Relaxed structures: P-3m1 MgI2(01-11) on P4/nmm NdOCl(001)

4 cells of MgI2(01-11) on 8 of NdOCl(001), with [1-213] along [100]; the film is strained by +1.3% and −0.5% in the plane and +0.0% along its normal. The learned potential PET-MAD placed the film on the substrate, for up to three pairs of terminations. DFT then relaxed up to 6 Å on each side of the interface, with the rest of the substrate held and the rest of the film rigid, and the same atoms of each slab alone.

The interface (48 Cl, 48 I, 24 Mg, 48 Nd and 48 O atoms), relaxed in r2SCAN+rVV10:
216
Lattice="-8.0624 0 0 -4.0312 -16.1247 0 0 0 51.84" pbc="T T F"
Cl -10.078 -16.123 6.79
Cl -6.047 -16.123 6.79
Cl -10.078 -12.092 6.79
Cl -6.047 -12.092 6.79
Cl -6.047 -8.06 6.79
Cl -2.016 -8.06 6.79
Cl -6.047 -4.029 6.79
Cl -2.016 -4.029 6.79
Nd -8.06 -14.109 8.228
Nd -4.029 -14.109 8.228
Nd -8.06 -10.078 8.228
Nd -4.029 -10.078 8.228
Nd -8.06 -6.047 8.228
Nd -4.029 -6.047 8.228
Nd -8.06 -2.015 8.228
Nd -4.029 -2.015 8.228
O -10.073 -14.108 9.471
O -6.042 -14.108 9.471
O -8.057 -12.092 9.473
O -4.026 -12.092 9.473
O -10.073 -10.077 9.471
O -6.042 -10.077 9.471
O -8.057 -8.061 9.473
O -4.026 -8.061 9.473
O -6.042 -6.046 9.471
O -2.011 -6.046 9.471
O -8.057 -4.03 9.473
O -4.026 -4.03 9.473
O -6.042 -2.015 9.471
O -2.011 -2.015 9.471
O -8.057 0.001 9.473
O -4.026 0.001 9.473
Nd -10.075 -16.123 10.71
Nd -6.044 -16.123 10.71
Nd -10.075 -12.092 10.71
Nd -6.044 -12.092 10.71
Nd -10.075 -8.061 10.71
Nd -6.044 -8.061 10.71
Nd -6.044 -4.03 10.71
Nd -2.013 -4.03 10.71
Cl -8.062 -14.109 12.102
Cl -4.031 -14.109 12.102
Cl -8.062 -10.078 12.102
Cl -4.031 -10.078 12.102
Cl -8.062 -6.047 12.102
Cl -4.031 -6.047 12.102
Cl -8.062 -2.016 12.102
Cl -4.031 -2.016 12.102
Cl -10.078 -12.094 13.835
Cl -6.047 -12.094 13.835
Cl -6.047 -8.062 13.835
Cl -2.016 -8.062 13.835
Cl -6.047 -4.031 13.835
Cl -2.016 -4.031 13.835
Cl -6.047 0 13.835
Cl -2.016 0 13.835
Nd -8.062 -14.109 15.165
Nd -4.031 -14.109 15.165
Nd -8.062 -10.078 15.165
Nd -4.031 -10.078 15.165
Nd -8.062 -6.047 15.165
Nd -4.031 -6.047 15.165
Nd -8.062 -2.016 15.165
Nd -4.031 -2.016 15.165
O -10.078 -14.109 16.351
O -6.047 -14.109 16.351
O -8.062 -12.094 16.351
O -4.031 -12.094 16.351
O -10.078 -10.078 16.351
O -6.047 -10.078 16.351
O -8.062 -8.062 16.351
O -4.031 -8.062 16.351
O -6.047 -6.047 16.351
O -2.016 -6.047 16.351
O -8.062 -4.031 16.351
O -4.031 -4.031 16.351
O -6.047 -2.016 16.351
O -2.016 -2.016 16.351
O -4.031 0 16.351
O 0 0 16.351
Nd -10.078 -12.094 17.537
Nd -6.047 -12.094 17.537
Nd -6.047 -8.062 17.537
Nd -2.016 -8.062 17.537
Nd -6.047 -4.031 17.537
Nd -2.016 -4.031 17.537
Nd -6.047 0 17.537
Nd -2.016 0 17.537
Cl -8.062 -14.109 18.868
Cl -4.031 -14.109 18.868
Cl -8.062 -10.078 18.868
Cl -4.031 -10.078 18.868
Cl -8.062 -6.047 18.868
Cl -4.031 -6.047 18.868
Cl -8.062 -2.016 18.868
Cl -4.031 -2.016 18.868
Cl -10.078 -12.094 20.6
Cl -6.047 -12.094 20.6
Cl -6.047 -8.062 20.6
Cl -2.016 -8.062 20.6
Cl -6.047 -4.031 20.6
Cl -2.016 -4.031 20.6
Cl -6.047 0 20.6
Cl -2.016 0 20.6
Nd -8.063 -14.094 21.924
Nd -4.03 -14.124 21.938
Nd -4.042 -6.041 21.936
Nd -4.06 -2.012 21.936
Nd -8.022 -10.065 21.952
Nd -4.019 -10.087 21.953
Nd -8.042 -6.043 21.974
Nd -8.068 -2.031 21.954
O -8.087 -16.119 23.089
O -10.076 -14.109 23.113
O -6.05 -14.107 23.099
O -8.041 -12.083 23.135
O -4.019 -12.104 23.128
O -10.035 -10.079 23.098
O -4.028 -8.052 23.095
O -2.008 -6.038 23.094
O -4.059 -4.025 23.108
O -2.034 -2.02 23.102
O -8.067 -0.024 23.132
O -6.024 -10.082 23.183
O -8.026 -8.061 23.185
O -6.045 -6.042 23.191
O -8.058 -4.032 23.199
O -6.075 -2.019 23.177
Nd -10.071 -16.102 24.322
Nd -6.088 -16.122 24.282
Nd -10.059 -12.095 24.294
Nd -6.022 -12.127 24.34
Nd -2.026 -8.051 24.288
Nd -2.066 -4.028 24.304
Nd -5.986 -8.066 24.367
Nd -6.019 -4.024 24.372
Cl -4.062 -14.201 25.607
Cl -3.79 -9.972 25.59
Cl -3.919 -5.999 25.639
Cl -4.057 -1.989 25.641
Cl -8.052 -14.14 25.651
Cl -8.028 -10.2 25.811
Cl -8.237 -6.082 25.79
Cl -8.387 -2.002 25.835
I -5.835 -7.973 27.921
I -5.217 -11.892 27.974
I -6.18 -3.909 28.055
I -10.679 -15.993 28.37
Mg -7.542 -10.2 28.392
Mg -7.949 -6.123 28.366
Mg -8.373 -2.104 28.442
I -2.166 -4.311 28.595
I -2.715 -0.272 28.572
I -9.779 -8.388 28.7
Mg -4.834 -14.416 28.864
I -9.03 -12.5 28.875
I -6.797 -9.964 31.28
I -7.639 -5.979 31.308
I -8.46 -1.933 31.424
I -5.504 -13.93 31.541
Mg -8.235 -12.41 31.619
Mg -1.96 -4.367 31.64
Mg -9.2 -8.406 31.662
Mg -2.855 -0.342 31.664
I -4.394 -2.791 31.84
I -3.543 -6.807 31.927
I -9.451 -14.992 31.971
I -10.705 -10.866 32.021
I -7.728 -12.326 34.562
I -8.736 -8.294 34.562
I -1.682 -4.263 34.562
I -2.689 -0.232 34.562
Mg -9.193 -14.845 34.846
Mg -10.201 -10.814 34.846
Mg -3.147 -6.782 34.846
Mg -4.154 -2.751 34.846
I -3.604 -13.331 35.132
I -4.612 -9.3 35.132
I -5.62 -5.269 35.132
I -6.627 -1.237 35.132
I -8.852 -14.775 37.748
I -9.86 -10.744 37.748
I -2.805 -6.713 37.748
I -3.813 -2.682 37.748
Mg -11.325 -13.263 38.033
Mg -4.27 -9.232 38.033
Mg -5.278 -5.201 38.033
Mg -6.286 -1.17 38.033
I -4.728 -15.781 38.319
I -5.736 -11.749 38.319
I -6.743 -7.718 38.319
I -7.751 -3.687 38.319
I -11.003 -13.18 40.945
I -3.949 -9.149 40.945
I -4.957 -5.117 40.945
I -5.964 -1.086 40.945
Mg -4.395 -15.69 41.219
Mg -5.403 -11.659 41.219
Mg -6.411 -7.628 41.219
Mg -7.419 -3.597 41.219
I -6.91 -14.188 41.361
I -7.918 -10.156 41.361
I -8.926 -6.125 41.361
I -1.871 -2.094 41.361
I -4.144 -15.626 44.117
I -5.152 -11.595 44.117
I -6.16 -7.564 44.117
I -7.167 -3.532 44.117
Mg -6.734 -14.141 44.18
Mg -7.742 -10.11 44.18
Mg -8.749 -6.078 44.18
Mg -1.695 -2.047 44.18
I -8.882 -12.541 44.977
I -9.89 -8.51 44.977
I -2.835 -4.478 44.977
I -3.843 -0.447 44.977

The strained slab of P-3m1 MgI2(01-11) alone (48 I and 24 Mg atoms), relaxed in r2SCAN+rVV10:
72
Lattice="-8.0624 0 0 -4.0312 -16.1247 0 0 0 30.24" pbc="T T F"
I -11.649 -15.566 6.583
I -4.602 -11.537 6.582
I -5.612 -7.506 6.577
I -6.611 -3.474 6.582
Mg -5.742 -13.966 7.382
I -8.329 -12.48 7.447
Mg -6.755 -9.934 7.378
I -9.339 -8.448 7.449
Mg -7.76 -5.902 7.381
I -2.279 -4.419 7.447
Mg -0.699 -1.87 7.379
I -3.284 -0.386 7.444
I -5.563 -13.924 10.202
I -6.573 -9.892 10.197
I -7.583 -5.862 10.2
I -0.526 -1.831 10.198
Mg -8.08 -12.42 10.338
Mg -9.091 -8.389 10.339
Mg -2.036 -4.357 10.34
Mg -3.041 -0.325 10.339
I -9.529 -14.932 10.623
I -10.537 -10.903 10.624
I -3.486 -6.87 10.623
I -4.493 -2.837 10.621
I -7.751 -12.337 13.248
I -8.758 -8.306 13.248
I -1.704 -4.274 13.248
I -2.712 -0.243 13.248
Mg -9.216 -14.856 13.532
Mg -10.223 -10.825 13.532
Mg -3.169 -6.794 13.532
Mg -4.177 -2.762 13.532
I -3.626 -13.342 13.818
I -4.634 -9.311 13.818
I -5.642 -5.28 13.818
I -6.65 -1.249 13.818
I -8.874 -14.787 16.434
I -9.882 -10.755 16.434
I -2.827 -6.724 16.434
I -3.835 -2.693 16.434
Mg -11.347 -13.274 16.719
Mg -4.293 -9.243 16.719
Mg -5.3 -5.212 16.719
Mg -6.308 -1.181 16.719
I -4.75 -15.792 17.004
I -5.758 -11.761 17.004
I -6.765 -7.729 17.004
I -7.773 -3.698 17.004
I -11.025 -13.191 19.63
I -3.971 -9.16 19.63
I -4.979 -5.129 19.63
I -5.987 -1.097 19.63
Mg -4.417 -15.701 19.904
Mg -5.425 -11.67 19.904
Mg -6.433 -7.639 19.904
Mg -7.441 -3.608 19.904
I -6.932 -14.199 20.047
I -7.94 -10.168 20.047
I -8.948 -6.136 20.047
I -1.893 -2.105 20.047
I -4.166 -15.637 22.802
I -5.174 -11.606 22.802
I -6.182 -7.575 22.802
I -7.189 -3.543 22.802
Mg -6.756 -14.152 22.865
Mg -7.764 -10.121 22.865
Mg -8.772 -6.09 22.865
Mg -1.717 -2.058 22.865
I -8.904 -12.552 23.663
I -9.912 -8.521 23.663
I -2.857 -4.49 23.663
I -3.865 -0.458 23.663
